Relaxed structures: GaAs0.5Sb0.5/AlAs0.4375Sb0.5625 on InP(001)

Each layer is strained to the substrate's lattice, and an alloy is one quasirandom cell.

A superlattice of the two layers (Al24As23Ga24Sb25), relaxed in r2SCAN:
96
Lattice="8.3226 0 0 0 8.3226 0 0 0 35.5986" pbc="T T T"
Ga 8.27 4.053 0.71
Ga 8.314 0.086 0.817
Ga 4.241 4.158 0.811
Ga 4.168 0.009 0.916
As 2.048 0.037 2.241
As 6.273 0.028 2.235
As 6.286 4.13 2.189
Sb 2.06 4.138 2.266
Ga 6.254 2.079 3.638
Ga 6.339 6.239 3.55
Ga 1.971 6.36 3.663
Ga 2.076 1.976 3.753
As 4.199 2.039 5.064
As 8.291 2.052 5.069
Sb 4.189 6.266 5.079
As 8.282 6.277 5.065
Ga 8.316 4.162 6.389
Ga 8.228 0.008 6.489
Ga 4.165 4.038 6.486
Ga 4.275 0.107 6.588
Sb 2.059 0.034 8.022
As 6.283 0.044 8.003
Sb 2.048 4.121 8.012
Sb 6.272 4.134 8.012
Ga 6.245 6.362 9.417
Ga 6.346 1.975 9.531
Ga 2.086 6.236 9.537
Ga 1.962 2.079 9.651
Sb 8.284 6.264 11.044
As 8.274 2.04 11.064
Sb 4.194 2.052 11.057
Sb 4.208 6.277 11.057
Ga 8.202 4.052 12.479
Ga 8.318 0.09 12.575
Ga 4.303 4.16 12.584
Ga 4.161 0.008 12.681
Sb 2.057 4.143 13.949
As 2.046 0.038 14.001
As 6.274 0.026 13.997
As 6.287 4.131 14.041
Ga 6.255 2.044 15.442
Ga 1.976 6.334 15.391
Ga 6.342 6.271 15.359
Ga 2.073 2.01 15.476
As 0 2.048 16.848
As 4.164 2.031 16.834
As 8.319 6.285 16.845
Sb 4.163 6.272 16.854
Al 8.318 4.163 18.146
Al 0.055 0.011 18.272
Al 4.171 4.027 18.254
Al 4.086 0.118 18.381
As 2.036 0.051 19.768
Sb 2.046 4.134 19.772
Sb 6.281 4.119 19.825
Sb 6.269 0.039 19.867
Al 2.073 6.357 21.195
Al 1.975 1.989 21.317
Al 6.237 6.232 21.388
Al 6.374 2.087 21.506
As 0.083 2.065 22.898
Sb 4.109 2.071 22.888
Sb 0.064 6.25 22.892
Sb 4.085 6.256 22.895
Al 0.109 0.108 24.39
Al 0.124 4.046 24.374
Al 4.038 0.007 24.507
Al 4.022 4.157 24.488
As 2.033 0.033 25.931
Sb 6.273 0.035 25.908
As 2.032 4.126 25.933
Sb 6.271 4.128 25.911
Al 1.978 6.241 27.259
Al 2.062 2.08 27.358
Al 6.372 6.257 27.457
Al 6.241 2.065 27.556
As 0.056 2.068 28.83
As 4.091 2.056 28.819
As 0.081 6.262 28.837
Sb 4.111 6.254 28.835
Al 0.121 0.012 30.242
Al 0.039 4.16 30.17
Al 4.023 0.117 30.345
Al 4.129 4.033 30.273
Sb 6.267 0.041 31.738
As 2.036 0.052 31.822
Sb 6.278 4.116 31.787
Sb 2.047 4.132 31.854
Al 6.236 6.267 33.299
Al 2.077 6.364 33.26
Al 1.962 1.981 33.386
Al 6.368 2.048 33.426
As 0.005 2.03 34.892
Sb 4.163 2.044 34.881
Sb 0.001 6.271 34.876
Sb 4.154 6.284 34.888
